Relaxed structures from a DFT study of gaseous Mo(NtBu)2Br2; name: dibromobis(tert-butylimido)molybdenum

They can include metastable forms and fragments. An ion may have rearranged or come apart. Learned potentials proposed many of the starting structures.

The neutral form of Mo(NtBu)2Br2 (2 Br, 8 C, 18 H, 1 Mo and 2 N atoms, singlet), relaxed in ωB97X-D3(BJ):
31
pbc="F F F"
Mo -1.232 -1.699 -0.15
C 2.516 -2.293 -1.531
C 1.791 -1.219 -0.709
C 2.437 -1.066 0.674
C 1.767 0.113 -1.467
N 0.43 -1.678 -0.515
H 2.024 -2.429 -2.506
H 2.505 -3.257 -1
H 3.563 -1.998 -1.704
H 1.9 -0.316 1.273
H 3.486 -0.749 0.568
H 2.411 -2.023 1.217
H 1.239 0 -2.426
H 2.795 0.453 -1.67
H 1.256 0.888 -0.879
C -3.063 1.493 1.49
C -1.764 1.248 0.711
C -0.545 1.563 1.586
C -1.747 2.065 -0.588
N -1.742 -0.155 0.351
H -3.089 0.873 2.399
H -3.137 2.552 1.784
H -3.936 1.238 0.871
H -0.533 0.915 2.475
H -0.578 2.613 1.917
H 0.388 1.407 1.028
H -0.828 1.87 -1.159
H -1.797 3.141 -0.358
H -2.608 1.8 -1.219
Br -1.511 -3.173 1.764
Br -2.398 -2.179 -2.229

The cation of Mo(NtBu)2Br2 (2 Br, 8 C, 18 H, 1 Mo and 2 N atoms, charge +1, doublet), relaxed in ωB97X-D3(BJ):
31
pbc="F F F"
Mo -0.863 -1.764 0.024
C 0.56 0.565 -2.809
C 1.241 -0.544 -1.998
C 1.653 -1.733 -2.892
C 2.433 -0.025 -1.179
N 0.278 -1.068 -1.067
H 0.235 1.386 -2.152
H -0.312 0.175 -3.353
H 1.276 0.969 -3.54
H 2.103 -2.539 -2.295
H 2.399 -1.375 -3.617
H 0.789 -2.127 -3.446
H 2.123 0.794 -0.513
H 3.197 0.363 -1.87
H 2.88 -0.83 -0.578
C -2.634 0.63 2.517
C -1.179 0.672 2.016
C -0.169 0.517 3.158
C -0.917 1.939 1.179
N -1.018 -0.438 1.116
H -2.827 -0.293 3.083
H -2.798 1.488 3.186
H -3.343 0.696 1.679
H -0.342 -0.419 3.71
H -0.282 1.358 3.858
H 0.862 0.519 2.774
H 0.11 1.941 0.784
H -1.039 2.818 1.829
H -1.63 2.016 0.345
Br 0.137 -3.594 1.147
Br -2.923 -2.098 -1.096

The anion of Mo(NtBu)2Br2 (2 Br, 8 C, 18 H, 1 Mo and 2 N atoms, charge -1, doublet), relaxed in ωB97X-D3(BJ):
31
pbc="F F F"
Mo -1.092 -1.508 -0.234
C 2.751 -2.463 -1.544
C 1.895 -1.429 -0.793
C 2.448 -1.218 0.626
C 1.893 -0.095 -1.555
N 0.543 -1.938 -0.694
H 2.335 -2.636 -2.549
H 2.742 -3.423 -1.004
H 3.796 -2.121 -1.646
H 1.834 -0.474 1.156
H 3.495 -0.867 0.598
H 2.405 -2.161 1.192
H 1.47 -0.237 -2.562
H 2.915 0.312 -1.652
H 1.262 0.633 -1.024
C -2.989 1.217 1.6
C -1.719 1.415 0.759
C -0.617 2.073 1.605
C -2.026 2.271 -0.479
N -1.257 0.13 0.307
H -2.777 0.547 2.448
H -3.369 2.179 1.987
H -3.772 0.743 0.988
H -0.378 1.437 2.472
H -0.935 3.065 1.971
H 0.3 2.196 1.007
H -1.115 2.405 -1.084
H -2.409 3.265 -0.189
H -2.776 1.765 -1.105
Br -2.083 -3.104 1.463
Br -2.771 -1.98 -2.069
